Relaxed structures from a DFT study of these cases:
- C on Si's site with added H near the interface of HfO2/SiO2 on Si0.75Ge0.25(001) strained to Si
- C on Si's site near the interface of HfO2/SiO2 on Si0.75Ge0.25(001) strained to Si

They can include metastable forms and reference structures, such as a clean host or a free molecule. Learned potentials proposed many of the starting structures, and made any amorphous part.

A periodic cell (Ge22H5Hf33O130Si100, net moment 1 μB), relaxed in r2SCAN:
290
Lattice="10.8885 0 0 0 10.8885 0 1.0626 -0.3853 38.1647" pbc="T T T"
O 2.828 2.752 0.072
O 8.291 8.129 0.116
Si 4.036 3.846 0.218
Si 9.461 9.26 0.193
Si 1.576 1.739 0.315
Si 1.982 7.033 0.283
Si 4.053 9.365 0.253
Si 7.176 6.981 0.383
Si 7.491 1.789 0.479
Si 9.127 3.559 0.472
Ge 2.804 0.028 1.501
Si 0.228 8.122 1.484
Si 8.503 0.041 1.631
Si 5.663 2.754 1.598
Si 3.055 5.489 1.631
Ge 5.574 8.183 1.625
Ge 8.259 5.375 1.698
Ge 0.051 2.745 1.754
Si 4.282 1.327 2.894
Si 9.762 6.771 2.918
Ge 1.543 4.195 2.988
Si 1.505 9.51 2.953
Ge 7.01 9.607 2.971
Si 6.895 4.081 3.124
Si 4.321 6.798 3.095
Si 9.753 1.287 3.171
Ge 2.917 2.677 4.306
Ge 8.393 8.147 4.342
Si 5.601 0.034 4.37
Si 8.33 2.71 4.422
Si 0.145 5.492 4.387
Si 2.906 8.196 4.356
Si 5.636 5.474 4.505
Si 0.249 10.832 4.46
Si 4.255 4.034 5.707
Si 1.484 6.867 5.677
Si 1.579 1.352 5.799
Si 6.965 1.369 5.755
Si 9.719 4.087 5.778
Si 7.034 6.82 5.826
Si 4.277 9.539 5.769
Si 9.734 9.515 5.772
Ge 2.645 5.243 6.887
Ge 8.365 0.017 7.133
Si 2.968 0.042 7.166
Ge 5.606 2.726 7.152
Si 11.078 2.709 7.158
Si 8.41 5.473 7.174
Ge 11.067 8.15 7.176
Si 5.71 8.247 7.165
H 3.66 6.155 7.874
Si 9.736 1.364 8.541
Ge 7.002 4.126 8.548
Ge 1.578 9.566 8.544
Si 4.297 1.374 8.592
Si 1.499 4.06 8.568
Si 9.727 6.802 8.605
Si 7.04 9.564 8.575
Si 4.584 7.065 8.831
Si 5.705 0.047 9.944
Si 11.056 0.009 9.922
Si 2.972 2.809 9.908
Ge 8.371 2.712 9.961
Si 5.72 5.471 10.036
Si 11.107 5.466 9.958
Ge 2.962 8.246 10.037
Si 8.383 8.198 9.957
Si 1.577 1.411 11.146
Si 9.719 4.129 11.302
Si 1.576 6.811 11.349
Si 7.052 6.847 11.35
Si 4.397 9.612 11.336
Si 7.014 1.359 11.413
Si 4.329 4.121 11.381
Si 9.721 9.551 11.371
Ge 2.989 0.16 12.554
Ge 11.072 2.669 12.555
Si 2.996 5.543 12.723
Si 11.122 8.192 12.71
Si 8.353 -0.014 12.812
Si 5.685 2.747 12.793
Ge 8.398 5.497 12.751
Ge 5.703 8.206 12.771
Ge 1.579 4.077 13.897
Si 1.674 9.618 13.89
Si 9.787 1.33 14.08
Si 4.319 1.362 14.132
Si 9.797 6.866 14.14
Si 7.016 4.119 14.186
Si 4.255 6.923 14.205
Ge 7.053 9.536 14.373
Si 0.563 0.186 15.316
Si 2.652 2.518 15.259
Si 8.736 2.978 15.346
Si 10.959 5.212 15.277
Si 3.275 8.78 15.374
Si 5.075 10.427 15.434
Si 5.858 5.769 15.467
Si 8.269 7.847 15.653
O 1.583 1.386 15.769
O 9.85 4.102 15.833
O 7.08 6.762 15.912
H 0.86 5.786 16.386
O 3.057 3.335 16.602
O 8.192 2.199 16.678
O 11.195 10.248 16.717
H 5.318 -0.042 16.845
O 2.479 8.649 16.838
O 5.124 5.416 16.882
O 8.901 8.096 17.153
Si 1.28 9.365 17.692
Si 2.595 3.393 18.148
O 6.473 3.548 18.056
Si 7.862 2.72 18.175
O 10.037 5.916 18.168
O 1.068 3.977 18.268
Si 5.318 4.657 18.286
Si 9.792 7.505 18.381
O 11.225 8.256 18.4
O 9.222 3.477 18.677
O 2.694 1.91 18.76
O 3.832 4.232 18.814
Si 10.5 4.498 18.827
O 1.97 10.271 18.843
O 7.452 1.5 19.129
O 5.959 5.58 19.455
Si 2.07 0.76 19.691
O 9.006 7.735 19.809
O 0.566 1.277 20.051
O 6.667 10.069 20.143
Si 7.532 0.544 20.416
O 10.72 4.753 20.398
O 9.128 0.254 20.603
O 2.929 0.567 21.041
Si 6.383 5.188 20.971
Si 10.391 1.031 21.217
O 7.825 4.528 21.249
Si 9.191 7.989 21.403
Hf 5.993 8.798 21.472
O 5.276 4.155 21.593
O 6.377 6.659 21.677
O 7.072 1.208 21.807
O 3.242 5.752 21.822
O 10.356 8.956 21.761
Hf 9.709 4.46 21.999
O 4.143 8.224 22.044
O 10.028 2.414 22.061
O 7.847 8.569 22.224
O 2.844 3.135 22.324
Si 3.88 4.36 22.349
O 9.317 6.579 22.256
O 1.542 7.694 22.309
O 11.049 0.28 22.496
Si 3.005 7.18 22.529
O 5.386 10.272 22.735
Hf 3.142 1.028 22.951
O 11.286 4.81 23.311
Hf 0.689 9.23 23.29
Hf 7.572 6.631 23.5
O 2.581 9.949 23.452
Hf 6.572 0.843 23.694
O 4.897 1.952 23.743
O 1.585 1.809 23.898
O 3.832 4.594 24.007
O 6.461 5 23.978
Hf 10.429 1.533 24.117
O 8.852 4.857 24.115
O 8.402 1.976 24.165
O 3.337 7.2 24.205
O 5.87 7.608 24.206
Hf 1.839 3.823 24.335
Hf 4.432 9.186 24.285
O 11.455 7.821 24.821
Hf 10.421 6.027 24.895
O 10.625 10.593 24.89
O 8.722 7.447 24.952
O 6.213 10.139 25.049
Hf 5.03 5.914 25.142
O 3.709 0.33 25.217
Hf 7.494 3.598 25.171
O 10.99 3.066 25.417
O 1.37 5.472 25.63
O 6.573 1.662 25.705
Hf 4.534 2.19 25.881
O 2.709 3.003 26.059
O 5.579 4.002 26.088
Hf 2.148 7.308 26.168
O 3.707 8.765 26.188
O 6.691 6.26 26.481
O 3.75 6.013 26.665
O 8.592 9.758 26.682
O 9.779 5.983 26.769
Hf 6.808 -0.257 26.915
Hf 8.286 7.575 26.945
Hf 10.511 10.409 26.945
O 1.444 0.764 27.003
O 1.27 9.109 27.026
O 7.986 3.745 27.064
Hf 3.009 10.464 27.062
O 9.912 1.441 27.186
Hf 0.927 2.703 27.313
O 4.682 0.877 27.51
O 6.481 8.803 27.712
Hf 6.498 4.902 28.048
O 1.936 6.893 28.228
O 9.961 7.932 28.179
O 7.256 1.118 28.349
O 10.378 3.9 28.358
Hf 8.865 2.481 28.532
O 2.228 3.777 28.474
O 4.892 3.653 28.606
Hf 3.367 5.457 28.647
O 8.01 6.158 28.706
Hf 9.942 5.839 28.908
O 5.211 6.373 29.004
O 2.758 9.709 29.023
O 10.607 10.321 29.028
Hf 0.821 8.498 29.133
Hf 5.585 1.866 29.357
O 0.909 1.852 29.499
Hf 5.749 8.314 29.542
O 7.284 3.453 29.556
O 5.397 10.47 29.815
O 3.714 1.493 30.048
O 11.057 6.921 30.269
O 9.264 1.867 30.428
Hf 2.341 2.953 30.353
O 2.891 5.096 30.533
O 7.367 8.189 30.516
Hf 10.884 0.475 30.738
Hf 3.594 10.349 30.675
O 9.519 4.652 30.887
O 4.386 8.455 31.042
O 0.901 9.346 31.041
O 5.834 2.488 31.39
Hf 7.912 3.227 31.546
O 1.931 0.841 31.751
O 1.035 3.672 31.803
Si 10.556 4.488 32.106
Si 7.691 8.388 32.086
O 3.482 3.362 32.223
O 7.048 4.914 32.208
Hf 11.144 7.853 32.292
O 9.862 0.075 32.427
O 2.371 7.197 32.411
O 9.151 7.826 32.354
O 7.442 9.936 32.457
Hf 2.493 5.167 32.606
Si 4.814 2.583 32.664
O 7.787 1.688 32.78
O 11.213 5.797 32.775
O 6.476 7.575 32.898
O 3.192 9.82 32.854
O 4.244 1.098 33.033
Si 8.389 0.228 33.069
Si 2.729 0.459 33.14
O 4.7 5.925 33.082
Hf 4.031 7.934 33.113
O 9.729 3.572 33.203
Si 6.349 5.921 33.225
O 5.422 3.303 33.996
O 11.179 8.708 34.082
O 1.9 0.767 34.454
O 2.415 5.164 34.568
O 7.163 5.818 34.636
O 8.241 0.041 34.692
Si 9.951 3.418 34.865
O 3.393 7.576 34.969
O 11.481 2.872 35.196
O 8.763 2.484 35.405
O 9.608 4.895 35.411
O 9.237 7.452 35.379
O 3.464 2.526 35.471
Si 5.092 2.778 35.522
Si 10.736 8.119 35.509
Si 1.93 1.951 35.572
Si 8.461 6.046 35.596
Si 2.412 6.414 35.59
Si 7.781 1.216 35.702
O 6.169 1.542 35.654
O 11.795 6.951 35.869
O 5.427 3.769 36.776
O 10.795 9.191 36.76
O 1.829 1.26 37.034
O 2.811 5.828 37.058
O 7.831 5.983 37.091
O 8.103 0.746 37.205
H 5.772 9.547 37.211
H 10.693 3.606 37.32
O 4.018 7.864 37.948

A periodic cell (Ge22H5Hf33O130Si100, net moment 1 μB), relaxed in r2SCAN:
290
Lattice="10.8885 0 0 0 10.8885 0 1.0626 -0.3853 38.1647" pbc="T T T"
O 2.843 2.771 0.076
O 8.31 8.139 0.122
Si 4.05 3.867 0.218
Si 9.476 9.274 0.198
Si 1.595 1.754 0.325
Si 1.999 7.061 0.288
Si 4.069 9.393 0.274
Si 7.205 6.983 0.398
Si 7.504 1.807 0.482
Si 9.145 3.575 0.481
Ge 2.827 0.061 1.538
Si 0.243 8.139 1.496
Si 8.516 0.057 1.631
Si 5.678 2.78 1.604
Si 3.072 5.511 1.633
Ge 5.589 8.188 1.624
Ge 8.308 5.394 1.728
Ge 0.067 2.758 1.763
Si 4.291 1.384 2.933
Ge 1.56 4.216 2.991
Si 9.811 6.791 2.959
Si 1.516 9.526 2.963
Ge 7.019 9.621 2.963
Si 6.919 4.096 3.128
Si 4.335 6.815 3.102
Si 9.765 1.297 3.173
Ge 8.394 8.162 4.343
Si 5.615 0.055 4.364
Ge 2.927 2.737 4.358
Si 8.347 2.718 4.427
Si 0.209 5.513 4.429
Si 2.906 8.204 4.362
Si 5.638 5.468 4.499
Si 0.253 10.842 4.467
Si 4.269 9.574 5.747
Si 1.585 1.363 5.802
Si 6.975 1.373 5.754
Si 4.255 4.107 5.783
Si 9.758 4.088 5.772
Si 1.566 6.859 5.755
Si 9.736 9.517 5.771
Si 7.018 6.781 5.863
Ge 8.353 0.002 7.132
Ge 5.613 2.725 7.145
Si 2.961 0.047 7.169
Si 0.213 2.726 7.159
Si 8.447 5.449 7.174
Ge 2.904 5.487 7.161
H 6.045 6.342 7.205
Si 5.616 8.22 7.178
Ge 11.066 8.151 7.17
Si 9.727 1.373 8.528
Si 1.542 4.106 8.548
Ge 7.003 4.126 8.541
Ge 1.557 9.575 8.545
Si 4.294 1.373 8.585
Si 4.286 6.835 8.568
Si 9.731 6.798 8.604
Si 7.012 9.532 8.564
Si 5.681 0.02 9.935
Si 11.026 0.007 9.913
Si 2.946 2.793 9.902
Si 5.625 5.475 9.944
Si 8.357 8.175 9.947
Ge 8.347 2.695 9.955
Si 11.092 5.442 9.957
Ge 2.927 8.184 9.978
Si 1.547 1.397 11.135
Si 9.693 4.108 11.289
Si 1.544 6.801 11.345
Si 6.977 6.827 11.296
Si 4.36 9.561 11.295
Si 6.992 1.335 11.401
Si 4.304 4.114 11.36
Si 9.688 9.542 11.355
Ge 2.949 0.109 12.516
Ge 11.049 2.656 12.552
Si 2.969 5.53 12.711
Ge 8.326 5.471 12.7
Si 11.08 8.177 12.694
Si 8.327 -0.03 12.805
Si 5.652 2.728 12.766
Ge 5.672 8.188 12.755
Ge 1.554 4.069 13.894
Si 1.636 9.593 13.881
Si 4.278 1.33 14.085
Si 9.759 1.314 14.071
Si 9.731 6.845 14.09
Si 6.975 4.097 14.167
Si 4.227 6.907 14.194
Ge 7.024 9.519 14.358
Si 2.63 2.498 15.24
Si 10.909 5.207 15.243
Si 0.535 0.171 15.308
Si 8.702 2.962 15.329
Si 3.247 8.765 15.36
Si 5.042 10.414 15.409
Si 5.827 5.751 15.456
Si 8.239 7.826 15.637
O 1.56 1.37 15.752
O 9.808 4.094 15.809
O 7.05 6.743 15.901
H 0.79 5.815 16.348
O 3.058 3.298 16.587
O 8.165 2.186 16.666
O 11.175 10.238 16.713
H 5.28 -0.045 16.817
O 2.46 8.64 16.83
O 5.101 5.399 16.875
O 8.887 8.068 17.132
Si 1.262 9.354 17.686
Si 2.585 3.371 18.131
O 6.466 3.544 18.052
Si 7.85 2.708 18.165
O 1.06 3.965 18.24
O 10.022 5.898 18.166
Si 5.304 4.645 18.281
Si 9.776 7.488 18.369
O 11.208 8.24 18.387
O 9.218 3.455 18.66
O 2.677 1.892 18.751
O 3.818 4.211 18.803
Si 10.494 4.478 18.814
O 1.949 10.255 18.841
O 7.439 1.491 19.123
O 5.94 5.572 19.45
Si 2.055 0.746 19.688
O 8.993 7.728 19.798
O 11.442 1.268 20.05
O 6.656 10.063 20.142
Si 7.52 0.539 20.412
O 10.72 4.725 20.385
O 9.116 0.248 20.602
O 2.916 0.558 21.037
Si 6.378 5.181 20.963
Si 10.379 1.023 21.216
O 7.823 4.522 21.234
Si 9.187 7.982 21.391
Hf 5.989 8.79 21.471
O 5.275 4.147 21.592
O 6.375 6.652 21.67
O 10.357 8.945 21.749
O 7.062 1.205 21.803
O 3.241 5.746 21.821
Hf 9.707 4.453 21.99
O 4.138 8.219 22.041
O 10.02 2.407 22.061
O 9.313 6.571 22.243
O 7.846 8.563 22.218
O 2.843 3.129 22.323
Si 3.879 4.353 22.348
O 1.539 7.685 22.309
O 11.035 0.27 22.496
Si 3.003 7.173 22.528
O 5.382 10.267 22.734
Hf 3.138 1.021 22.946
O 11.283 4.803 23.304
Hf 0.684 9.223 23.285
O 2.575 9.942 23.449
Hf 7.571 6.626 23.494
Hf 6.569 0.839 23.692
O 4.893 1.947 23.741
O 1.581 1.802 23.892
O 3.831 4.588 24.006
O 6.46 4.996 23.976
Hf 10.425 1.528 24.117
O 8.85 4.852 24.11
O 8.399 1.969 24.163
O 3.336 7.194 24.203
O 5.869 7.604 24.2
Hf 1.836 3.816 24.33
Hf 4.429 9.181 24.284
O 11.452 7.816 24.819
Hf 10.42 6.021 24.891
O 8.721 7.441 24.946
O 10.626 10.589 24.892
O 6.211 10.135 25.048
Hf 5.029 5.91 25.14
O 3.707 0.324 25.214
Hf 7.493 3.594 25.169
O 10.989 3.061 25.415
O 1.37 5.468 25.624
O 6.571 1.659 25.703
Hf 4.532 2.186 25.878
O 2.707 2.998 26.056
O 5.578 3.999 26.087
Hf 2.146 7.304 26.167
O 3.706 8.759 26.187
O 6.691 6.258 26.479
O 3.75 6.01 26.664
O 8.593 9.756 26.679
O 9.78 5.981 26.765
Hf 6.809 -0.259 26.913
Hf 8.288 7.573 26.94
Hf 10.512 10.406 26.946
O 1.446 0.762 27.005
O 1.271 9.106 27.025
O 7.987 3.743 27.061
Hf 3.01 10.46 27.06
O 9.914 1.439 27.187
Hf 0.929 2.701 27.312
O 4.682 0.876 27.508
O 6.484 8.802 27.712
Hf 6.5 4.902 28.047
O 1.934 6.889 28.227
O 9.963 7.932 28.176
O 7.257 1.119 28.346
O 10.38 3.899 28.356
Hf 8.867 2.481 28.532
O 2.231 3.776 28.474
O 4.895 3.654 28.608
Hf 3.369 5.457 28.648
O 8.013 6.158 28.704
Hf 9.945 5.84 28.906
O 5.214 6.374 29.003
O 2.761 9.706 29.022
O 10.609 10.32 29.03
Hf 0.824 8.498 29.133
Hf 5.588 1.866 29.358
O 0.914 1.853 29.502
Hf 5.755 8.313 29.543
O 7.289 3.455 29.557
O 5.4 10.47 29.814
O 3.719 1.492 30.05
O 11.058 6.923 30.269
O 9.268 1.867 30.427
Hf 2.347 2.954 30.354
O 2.895 5.098 30.535
O 7.373 8.19 30.52
Hf 10.889 0.476 30.739
Hf 3.597 10.348 30.674
O 9.527 4.653 30.888
O 4.392 8.454 31.042
O 0.909 9.347 31.041
O 5.841 2.491 31.39
Hf 7.918 3.229 31.547
O 1.937 0.842 31.755
O 1.043 3.674 31.805
Si 10.565 4.49 32.107
Si 7.699 8.39 32.09
O 3.49 3.365 32.224
O 7.062 4.916 32.221
Hf 11.152 7.854 32.295
O 9.87 0.079 32.43
O 2.381 7.198 32.413
O 9.16 7.829 32.357
O 7.45 9.938 32.461
Hf 2.501 5.169 32.611
Si 4.822 2.586 32.665
O 7.794 1.691 32.781
O 11.222 5.799 32.775
O 6.487 7.577 32.905
O 3.201 9.823 32.853
O 4.252 1.102 33.036
Si 8.396 0.232 33.073
Si 2.738 0.461 33.142
O 4.712 5.928 33.09
Hf 4.042 7.936 33.112
O 9.741 3.572 33.204
Si 6.362 5.923 33.237
O 5.431 3.307 33.997
O 11.187 8.709 34.085
O 1.914 0.767 34.46
O 2.426 5.175 34.573
O 8.249 0.048 34.697
O 7.173 5.825 34.651
Si 9.964 3.42 34.866
O 3.404 7.589 34.968
O 11.493 2.872 35.201
O 8.773 2.492 35.406
O 9.625 4.9 35.408
O 9.247 7.456 35.39
O 3.475 2.533 35.474
Si 5.103 2.786 35.524
Si 10.747 8.124 35.516
Si 1.943 1.952 35.578
Si 8.477 6.047 35.607
Si 2.426 6.427 35.593
Si 7.791 1.224 35.705
O 6.179 1.551 35.659
O 11.808 6.958 35.875
O 5.439 3.782 36.774
O 10.809 9.2 36.764
O 1.849 1.266 37.043
O 2.837 5.854 37.062
O 7.865 5.971 37.11
O 8.114 0.761 37.21
H 5.783 9.582 37.232
H 10.709 3.627 37.329
O 4.017 7.91 37.963

A periodic cell (Ge22H5Hf33O130Si100, charge +1), relaxed in r2SCAN:
290
Lattice="10.8885 0 0 0 10.8885 0 1.0626 -0.3853 38.1647" pbc="T T T"
O 2.844 2.77 0.104
Si 4.056 3.861 0.21
O 8.322 8.135 0.153
Si 9.487 9.271 0.184
Si 1.595 1.75 0.32
Si 2.026 7.061 0.262
Si 4.086 9.401 0.266
Si 7.214 6.978 0.389
Si 7.512 1.795 0.465
Si 9.152 3.566 0.47
Ge 2.831 0.056 1.534
Si 0.276 8.144 1.462
Si 8.527 0.052 1.624
Si 5.684 2.761 1.588
Si 3.079 5.509 1.625
Ge 5.598 8.183 1.615
Ge 8.311 5.383 1.718
Ge 0.069 2.751 1.761
Si 4.304 1.368 2.929
Si 9.861 6.771 2.906
Ge 1.571 4.207 2.983
Si 1.523 9.523 2.961
Ge 7.022 9.616 2.951
Si 6.928 4.072 3.11
Si 4.333 6.823 3.092
Si 9.769 1.291 3.17
Ge 2.937 2.731 4.348
Ge 8.485 8.183 4.266
Si 5.629 0.046 4.373
Si 8.349 2.707 4.425
Si 0.216 5.5 4.423
Si 2.902 8.195 4.367
Si 0.26 -0.045 4.467
Si 5.611 5.432 4.47
Si 7.27 6.612 5.586
Si 1.58 1.379 5.8
Si 6.974 1.376 5.759
Si 4.248 4.091 5.799
Si 9.76 4.073 5.769
Si 1.558 6.855 5.755
Si 9.748 9.52 5.783
Si 4.232 9.601 5.751
H 6.545 7.701 6.497
Ge 8.349 0.01 7.135
Si 2.935 0.074 7.186
Si 0.212 2.727 7.168
Ge 5.607 2.715 7.156
Si 8.457 5.422 7.201
Ge 2.886 5.477 7.158
Ge 11.072 8.152 7.178
Si 5.434 8.412 7.395
Si 9.726 1.375 8.538
Si 4.276 1.391 8.607
Si 1.527 4.113 8.564
Ge 6.981 4.12 8.555
Si 4.26 6.787 8.602
Si 9.719 6.822 8.61
Ge 1.552 9.58 8.558
Si 7.016 9.614 8.641
Si 11.022 0.012 9.931
Si 2.932 2.81 9.922
Si 5.665 0.08 9.992
Ge 8.35 2.709 9.966
Si 5.634 5.473 9.976
Si 11.078 5.459 9.966
Ge 2.932 8.198 9.994
Si 8.346 8.188 9.97
Si 1.541 1.405 11.152
Si 9.69 4.122 11.306
Si 6.975 6.839 11.322
Si 4.363 9.573 11.321
Si 6.994 1.376 11.44
Si 4.295 4.122 11.383
Si 1.537 6.812 11.355
Si 9.682 9.555 11.375
Ge 2.942 0.117 12.534
Ge 11.044 2.666 12.567
Si 2.962 5.544 12.725
Ge 8.322 5.478 12.722
Si 11.077 8.19 12.708
Si 8.321 -0.014 12.824
Si 5.645 2.751 12.8
Ge 5.671 8.201 12.78
Ge 1.549 4.08 13.905
Si 1.629 9.604 13.897
Si 4.272 1.338 14.103
Si 9.756 1.326 14.088
Si 9.729 6.855 14.105
Si 6.97 4.115 14.197
Si 4.22 6.92 14.209
Ge 7.021 9.535 14.38
Si 0.528 0.179 15.326
Si 2.625 2.511 15.257
Si 8.698 2.971 15.35
Si 10.909 5.219 15.261
Si 3.239 8.775 15.377
Si 5.037 10.425 15.43
Si 5.818 5.768 15.479
Si 8.24 7.841 15.655
O 1.552 1.381 15.754
O 9.807 4.105 15.811
O 7.041 6.766 15.899
H 0.798 5.83 16.357
O 3.052 3.316 16.593
O 8.165 2.186 16.675
O 11.17 10.242 16.722
H 5.278 -0.029 16.834
O 2.45 8.643 16.835
O 5.088 5.424 16.889
O 8.89 8.079 17.139
Si 1.256 9.36 17.704
O 6.46 3.558 18.026
Si 2.579 3.381 18.144
Si 7.84 2.718 18.177
O 1.052 3.973 18.238
O 10.019 5.904 18.158
Si 5.3 4.654 18.293
Si 9.772 7.49 18.384
O 11.204 8.244 18.395
O 2.673 1.896 18.745
O 9.211 3.466 18.657
O 3.814 4.219 18.809
Si 10.488 4.487 18.823
O 1.953 10.265 18.843
O 7.416 1.508 19.132
O 5.946 5.574 19.454
Si 2.057 0.756 19.697
O 8.983 7.727 19.802
O 11.444 1.276 20.052
O 6.654 10.067 20.139
Si 7.516 0.542 20.416
O 10.716 4.738 20.388
O 9.116 0.26 20.58
O 2.923 0.564 21.038
Si 6.382 5.186 20.972
Si 10.374 1.029 21.214
O 7.825 4.523 21.231
Si 9.184 7.987 21.398
Hf 5.988 8.798 21.478
O 5.277 4.151 21.592
O 6.38 6.658 21.672
O 10.362 8.948 21.734
O 7.068 1.203 21.81
O 3.243 5.747 21.819
Hf 9.705 4.457 22
O 4.139 8.22 22.036
O 10.017 2.413 22.057
O 9.311 6.576 22.247
O 7.848 8.573 22.223
O 2.846 3.13 22.322
Si 3.881 4.356 22.349
O 1.54 7.688 22.305
O 11.022 0.272 22.494
Si 3.003 7.175 22.526
O 5.375 10.275 22.737
Hf 3.144 1.024 22.953
O 11.285 4.807 23.304
Hf 0.683 9.224 23.28
O 2.573 9.945 23.447
Hf 7.571 6.633 23.5
Hf 6.57 0.84 23.699
O 4.896 1.953 23.746
O 1.58 1.802 23.888
O 3.831 4.591 24.006
O 6.461 5.001 23.975
Hf 10.424 1.528 24.117
O 8.851 4.854 24.108
O 8.399 1.973 24.165
O 3.336 7.198 24.201
O 5.868 7.609 24.2
Hf 1.837 3.818 24.329
Hf 4.426 9.184 24.286
O 11.454 7.817 24.815
Hf 10.422 6.022 24.892
O 8.724 7.444 24.949
O 10.627 10.589 24.89
O 6.21 10.136 25.049
Hf 5.029 5.913 25.14
O 3.706 0.326 25.212
Hf 7.493 3.597 25.169
O 10.99 3.064 25.413
O 1.371 5.468 25.625
O 6.573 1.659 25.708
Hf 4.534 2.19 25.881
O 2.707 2.999 26.054
O 5.578 4.001 26.086
Hf 2.146 7.305 26.164
O 3.706 8.761 26.187
O 6.692 6.257 26.478
O 3.75 6.012 26.664
O 8.594 9.756 26.68
O 9.78 5.979 26.767
Hf 6.809 -0.261 26.914
Hf 8.288 7.573 26.942
Hf 10.512 10.407 26.942
O 1.445 0.763 27.005
O 1.269 9.106 27.023
O 7.987 3.742 27.062
Hf 3.01 10.462 27.058
O 9.915 1.44 27.185
Hf 0.928 2.703 27.308
O 4.68 0.875 27.51
O 6.487 8.796 27.711
Hf 6.499 4.9 28.045
O 1.93 6.886 28.226
O 9.963 7.928 28.178
O 7.257 1.114 28.349
O 10.38 3.897 28.359
Hf 8.866 2.479 28.529
O 2.231 3.774 28.474
O 4.894 3.647 28.605
Hf 3.366 5.457 28.643
O 8.013 6.154 28.705
Hf 9.945 5.838 28.903
O 5.212 6.37 29.003
O 2.76 9.701 29.018
O 10.609 10.318 29.029
Hf 0.824 8.496 29.128
Hf 5.588 1.862 29.354
O 0.915 1.85 29.506
Hf 5.759 8.308 29.54
O 7.287 3.451 29.558
O 5.397 10.459 29.81
O 3.721 1.486 30.056
O 11.056 6.922 30.273
O 9.265 1.862 30.429
Hf 2.349 2.95 30.351
O 2.896 5.096 30.534
O 7.375 8.185 30.521
Hf 10.889 0.473 30.735
Hf 3.595 10.341 30.668
O 9.525 4.646 30.895
O 4.393 8.447 31.043
O 0.915 9.345 31.039
O 5.845 2.481 31.393
Hf 7.918 3.222 31.541
O 1.939 0.839 31.76
O 1.047 3.671 31.806
Si 10.568 4.485 32.108
Si 7.7 8.39 32.089
O 3.494 3.363 32.226
O 7.066 4.909 32.227
Hf 11.152 7.849 32.281
O 9.873 0.073 32.431
O 2.382 7.194 32.412
O 9.16 7.832 32.367
O 7.447 9.938 32.46
Hf 2.502 5.166 32.601
Si 4.824 2.582 32.663
O 7.8 1.693 32.795
O 11.222 5.795 32.778
O 6.489 7.574 32.907
O 3.208 9.82 32.856
Si 8.398 0.228 33.067
Si 2.742 0.457 33.142
O 4.253 1.105 33.055
O 4.714 5.924 33.094
Hf 4.046 7.933 33.1
O 9.752 3.566 33.213
Si 6.364 5.921 33.234
O 5.434 3.304 33.999
O 11.202 8.696 34.085
O 1.92 0.762 34.466
O 2.421 5.167 34.572
O 8.255 0.038 34.695
O 7.176 5.822 34.653
Si 9.972 3.414 34.866
O 3.408 7.588 34.969
O 11.499 2.868 35.219
O 8.787 2.484 35.425
O 9.63 4.89 35.422
O 9.257 7.449 35.404
O 3.482 2.527 35.497
Si 5.108 2.779 35.518
Si 10.758 8.114 35.508
Si 1.949 1.947 35.576
Si 8.483 6.04 35.598
Si 2.433 6.423 35.58
Si 7.799 1.216 35.695
O 6.187 1.549 35.671
O 11.82 6.958 35.902
O 5.444 3.775 36.778
O 10.807 9.198 36.76
O 1.852 1.259 37.048
O 2.86 5.846 37.053
O 7.869 5.97 37.109
O 8.119 0.742 37.206
H 5.815 9.604 37.242
H 10.731 3.636 37.333
O 4.053 7.906 37.951
